Relaxed surfaces of K3Pd8Hg (P63/mmc)

Miller indices refer to the conventional cell with roughly a = 5.5 Å, c = 17.8 Å. A slab's termination, or an adsorbate's site, needn't be the most stable one. Unless it was free, the lattice is the bulk crystal's, which may come from another functional.

A (0001) slab (4 Hg, 12 K and 32 Pd atoms), relaxed in r2SCAN:
48
Lattice="5.5571 0 0 0 9.6251 0 0 0 33.3371" pbc="T T F"
Pd 0 9.619 7.99
K 0 3.26 8.2
K 2.779 7.932 8.162
Pd 1.429 0.835 10.028
Pd 4.128 0.835 10.028
Pd 2.779 3.22 10.024
Pd 1.379 5.598 10.036
Pd 4.178 5.598 10.036
Pd 0 7.94 10.03
Pd 2.779 1.636 12.238
K 0 3.204 12.185
Hg 2.779 4.807 12.245
K 2.779 8.018 12.156
Hg 0 9.617 12.207
Pd 0 6.392 12.259
Pd 1.405 0.8 14.428
Pd 4.152 0.8 14.428
Pd 0 8.002 14.434
Pd 2.779 3.195 14.468
Pd 1.383 5.623 14.467
Pd 4.174 5.623 14.467
K 0 3.206 15.981
K 2.779 8.023 15.973
Pd 0 0.002 16.64
Pd 2.779 4.811 16.697
K 2.779 1.606 17.356
K 0 6.414 17.364
Pd 0 1.618 18.869
Pd 1.374 4.012 18.909
Pd 4.184 4.012 18.909
Pd 2.779 6.436 18.903
Pd 1.395 8.814 18.87
Pd 4.162 8.814 18.87
Hg 0 0.005 21.092
Pd 0 3.176 21.099
Hg 2.779 4.821 21.13
Pd 2.779 8.046 21.078
K 2.779 1.609 21.152
K 0 6.42 21.181
Pd 0 1.593 23.314
Pd 1.349 3.977 23.309
Pd 4.208 3.977 23.309
Pd 2.779 6.497 23.307
Pd 1.4 8.84 23.301
Pd 4.157 8.84 23.301
K 2.779 1.553 25.137
K 0 6.506 25.175
Pd 2.779 4.819 25.347

A (0001) slab (2 Hg, 6 K and 16 Pd atoms), relaxed in r2SCAN with the first 12 atoms held:
24
Lattice="5.5571 0 0 -2.7785 4.8126 0 0 0 32.6528" pbc="T T F"
Hg 0 0 12.224
Pd 2.779 1.604 12.224
K 0 3.208 12.224
Pd 1.402 0.809 14.443
Pd 4.155 0.809 14.443
Pd 2.779 3.194 14.443
K 0 3.208 15.984
Pd 0 0 16.669
K 2.779 1.604 17.353
Pd 0 1.618 18.894
Pd -1.377 4.003 18.894
Pd 1.377 4.003 18.894
Pd 0 0 7.984
K 0 3.208 8.078
Pd 1.422 0.821 10.032
Pd 4.135 0.821 10.032
Pd 2.779 3.17 10.032
Hg 0 0 21.122
K 2.779 1.604 21.142
Pd 0 3.208 21.092
Pd 0 1.621 23.322
Pd -1.375 4.002 23.322
Pd 1.375 4.002 23.322
K 2.779 1.604 25.051

A (10-10) slab (6 Hg, 18 K and 48 Pd atoms), relaxed in r2SCAN:
72
Lattice="5.5571 0 0 0 17.7771 0 0 0 28.422" pbc="T T F"
K 0 9.218 7.4
K 0 17.448 7.4
K 0 13.333 7.617
Pd 0 4.444 7.916
Pd 2.779 11.025 7.88
Pd 2.779 15.641 7.88
Hg 2.779 4.444 8.201
Pd 1.359 2.246 8.786
Pd 4.198 2.246 8.786
Pd 1.359 6.643 8.786
Pd 4.198 6.643 8.786
Hg 2.779 13.333 9.307
Pd 2.779 0.049 9.408
Pd 2.779 8.84 9.408
Pd 1.358 11.098 10.167
Pd 4.199 11.098 10.167
Pd 1.358 15.567 10.167
Pd 4.199 15.567 10.167
Pd 0 13.333 10.928
K 0 4.444 10.961
K 0 0.634 11.065
Pd 2.779 2.293 11.098
Pd 2.779 6.595 11.098
K 0 8.255 11.065
K 2.779 13.333 12.548
K 2.779 9.563 12.577
Pd 0 11.136 12.559
Pd 0 15.53 12.559
K 2.779 17.103 12.577
Pd 2.779 4.444 12.693
Pd 1.398 2.224 13.439
Pd 4.159 2.224 13.439
Pd 1.398 6.665 13.439
Pd 4.159 6.665 13.439
Pd 0 0 14.211
Hg 0 4.444 14.204
Pd 0 8.889 14.211
Hg 0 13.333 14.218
Pd 1.398 11.112 14.983
Pd 4.159 11.112 14.983
Pd 1.398 15.553 14.983
Pd 4.159 15.553 14.983
Pd 2.779 13.333 15.729
K 2.779 0.674 15.845
K 2.779 8.214 15.845
Pd 0 2.247 15.863
K 2.779 4.444 15.874
Pd 0 6.641 15.863
Pd 2.779 11.182 17.324
Pd 2.779 15.484 17.324
K 0 9.522 17.357
K 0 17.143 17.357
Pd 0 4.444 17.494
K 0 13.333 17.461
Pd 1.358 2.21 18.255
Pd 4.199 2.21 18.255
Pd 1.358 6.679 18.255
Pd 4.199 6.679 18.255
Pd 2.779 8.937 19.014
Pd 2.779 17.728 19.014
Hg 2.779 4.444 19.115
Pd 1.359 11.135 19.636
Pd 4.198 11.135 19.636
Pd 1.359 15.531 19.636
Pd 4.198 15.531 19.636
Hg 2.779 13.333 20.221
Pd 2.779 2.136 20.542
Pd 2.779 6.753 20.542
Pd 0 13.333 20.506
K 0 4.444 20.805
K 0 0.329 21.022
K 0 8.559 21.022

A (10-11) slab (6 Hg, 18 K and 48 Pd atoms), relaxed in r2SCAN with the first 28 atoms held:
72
Lattice="5.5571 0 0 2.7785 18.417 0 0 0 29.3172" pbc="T T F"
K 5.557 12.031 12.038
Pd 2.779 0.468 12.247
Pd 2.779 7.322 12.425
Pd 2.779 14.176 12.604
K 5.557 2.613 12.812
K 5.557 15.661 13.021
Pd 2.779 4.751 13.406
Hg 2.779 11.612 13.587
K 5.557 6.242 13.795
Pd 4.18 9.259 13.788
Pd 6.934 9.259 13.788
Pd 2.779 2.194 14.361
Pd 4.18 18.262 14.549
Pd 6.934 18.262 14.549
Pd 2.779 15.902 14.748
Pd 4.18 13.542 14.948
Pd 6.934 13.542 14.948
Pd 5.557 11.193 15.135
Pd 1.402 4.128 15.708
Pd 4.155 4.128 15.708
K 2.779 7.144 15.701
Hg 5.557 1.775 15.909
Pd 5.557 8.636 16.09
K 5.557 16.143 16.475
K 2.779 10.774 16.684
Pd 2.779 17.627 16.892
Pd 5.557 6.065 17.071
Pd 5.557 12.919 17.25
K 2.778 3.683 8.001
Pd 5.557 8.568 8.087
K 2.778 16.98 8.058
Pd 5.556 15.373 8.152
K 2.778 7.488 8.747
Pd 5.557 5.998 8.89
Hg 5.559 12.785 8.889
Pd 4.144 10.489 9.239
Pd 6.971 10.49 9.237
Pd 5.556 3.422 9.828
Pd 1.375 1.087 9.913
Pd 4.18 1.087 9.913
Pd 5.557 17.179 10.099
Pd 4.14 14.793 10.327
Pd 6.974 14.794 10.328
Pd 2.779 12.462 10.437
Pd 1.404 5.394 11.07
Pd 4.153 5.395 11.071
K 5.557 8.36 11.129
Hg 2.779 3.039 11.214
Pd 2.778 9.869 11.488
K 2.779 17.386 11.805
K 2.779 1.323 17.489
K 2.779 14.43 17.671
Pd 5.557 3.506 18.014
Hg 5.557 10.36 18.282
Pd 1.377 8.008 18.433
Pd 4.18 8.007 18.434
K 2.779 5.042 18.515
Pd 5.558 0.854 19.049
Pd 4.146 16.984 19.165
Pd 6.968 16.986 19.166
Pd 5.558 14.628 19.375
Pd 2.778 10.046 19.637
Pd 4.152 12.34 19.567
Pd 6.963 12.34 19.567
Pd 1.382 2.8 20.207
Pd 4.174 2.798 20.206
Hg 2.776 0.536 20.685
K 5.557 5.805 20.746
Pd 2.779 7.632 20.675
K 2.779 14.819 21.44
Pd 5.557 16.367 21.35
K 5.557 9.794 21.481

A (10-12) slab (6 Hg, 18 K and 48 Pd atoms), relaxed in r2SCAN:
72
Lattice="5.5571 0 0 0 20.2156 0 0 0 28.2562" pbc="T T F"
Hg 0 3.812 7.665
K 0 18.013 7.897
Pd 0 1.205 8.318
Pd 1.396 6.107 8.308
Pd 4.161 6.107 8.308
K 2.779 9.153 8.287
K 2.779 2.941 9.015
Pd 0 13.275 9.35
Pd 0 10.527 9.537
Pd 1.405 15.557 9.647
Pd 4.152 15.557 9.647
Pd 0 7.818 9.861
Pd 2.779 17.859 9.977
Pd 1.399 20.183 10.236
Pd 4.158 20.183 10.236
Pd 0 4.992 10.344
K 2.779 12.551 10.356
Pd 0 2.319 10.687
K 2.779 6.441 11.04
Pd 1.426 9.403 11.571
Pd 4.131 9.403 11.571
K 0 17.736 11.618
Pd 0 14.462 11.722
Hg 0 11.75 11.933
Hg 2.779 1.591 11.993
Pd 1.38 3.906 12.416
Pd 4.177 3.906 12.416
Pd 2.779 19.1 12.422
K 2.779 15.798 12.452
K 0 6.901 12.991
Pd 2.779 10.97 13.352
K 0 0.826 13.471
Pd 2.779 8.29 13.722
Pd 1.396 13.269 13.764
Pd 4.161 13.269 13.764
Pd 2.779 5.525 14.128
Pd 0 15.633 14.128
Pd 2.779 2.76 14.534
Pd 1.396 17.997 14.492
Pd 4.161 17.997 14.492
K 0 10.224 14.785
Pd 2.779 0.081 14.905
K 0 4.149 15.265
Pd 1.38 7.144 15.84
Pd 4.177 7.144 15.84
Pd 2.779 12.165 15.834
K 2.779 15.468 15.804
Hg 2.779 9.459 16.263
Hg 0 19.515 16.323
Pd 0 16.804 16.534
K 0 13.529 16.638
Pd 1.426 1.647 16.685
Pd 4.131 1.647 16.685
K 2.779 4.609 17.216
Pd 0 8.731 17.569
Pd 0 6.058 17.912
K 2.779 18.715 17.9
Pd 1.399 11.082 18.02
Pd 4.158 11.082 18.02
Pd 2.779 13.407 18.279
Pd 0 3.232 18.395
Pd 1.405 15.708 18.61
Pd 4.152 15.708 18.61
Pd 0 0.523 18.719
Pd 0 17.991 18.906
K 2.779 8.109 19.242
Pd 1.396 4.943 19.948
Pd 4.161 4.943 19.948
Pd 0 9.845 19.938
K 2.779 1.898 19.969
K 0 13.252 20.36
Hg 0 7.238 20.591
